Relaxed surfaces of Ta2AlC (P63/mmc)

Miller indices refer to the conventional cell with roughly a = 3.1 Å, c = 13.9 Å. A slab's termination, or an adsorbate's site, needn't be the most stable one. Unless it was free, the lattice is the bulk crystal's, which may come from another functional.

A (0001) slab with CO added as an adsorbate (Al6C7OTa12), relaxed in RPBE with the first 15 atoms held:
26
Lattice="0 5.3819 0 -4.6608 2.6909 0 0 0 26.6907" pbc="T T F"
Al -3.107 1.794 6.198
Al 0 1.794 6.198
Al -1.554 4.485 6.198
Ta -1.554 0.897 8.457
Ta -3.107 3.588 8.457
Ta 0 3.588 8.457
C 0 0 9.71
C -1.554 2.691 9.71
C -3.107 5.382 9.71
Ta -3.107 1.794 10.971
Ta 0 1.794 10.971
Ta -1.554 4.485 10.971
Al -1.554 0.897 13.22
Al -3.107 3.588 13.22
Al 0 3.588 13.22
Ta -3.099 1.789 15.448
Ta -0.006 1.79 15.481
Ta -1.553 4.492 15.481
C -1.578 2.69 16.732
C -3.119 5.404 16.732
C -4.655 2.687 16.769
Ta -1.657 0.957 18.02
Ta -3.13 3.566 17.974
Ta -4.653 6.309 17.974
C -2.959 1.708 19.361
O -4.013 2.317 19.835

A (0001) slab with CO added as an adsorbate (Al6C7OTa12), relaxed in RPBE with the first 15 atoms held:
26
Lattice="0 5.3819 0 -4.6608 2.6909 0 0 0 26.6907" pbc="T T F"
Al -3.107 1.794 6.198
Al 0 1.794 6.198
Al -1.554 4.485 6.198
Ta -1.554 0.897 8.457
Ta -3.107 3.588 8.457
Ta 0 3.588 8.457
C 0 0 9.71
C -1.554 2.691 9.71
C -3.107 5.382 9.71
Ta -3.107 1.794 10.971
Ta 0 1.794 10.971
Ta -1.554 4.485 10.971
Al -1.554 0.897 13.22
Al -3.107 3.588 13.22
Al 0 3.588 13.22
Ta -3.107 1.805 15.481
Ta -4.651 4.48 15.48
Ta -1.563 4.48 15.48
C -1.55 2.69 16.745
C -3.107 5.386 16.743
C -0.004 5.381 16.745
Ta -1.554 0.898 17.948
Ta -4.66 6.28 17.948
Ta -3.107 3.592 18.006
C -3.107 3.667 20.12
O -3.107 3.71 21.284
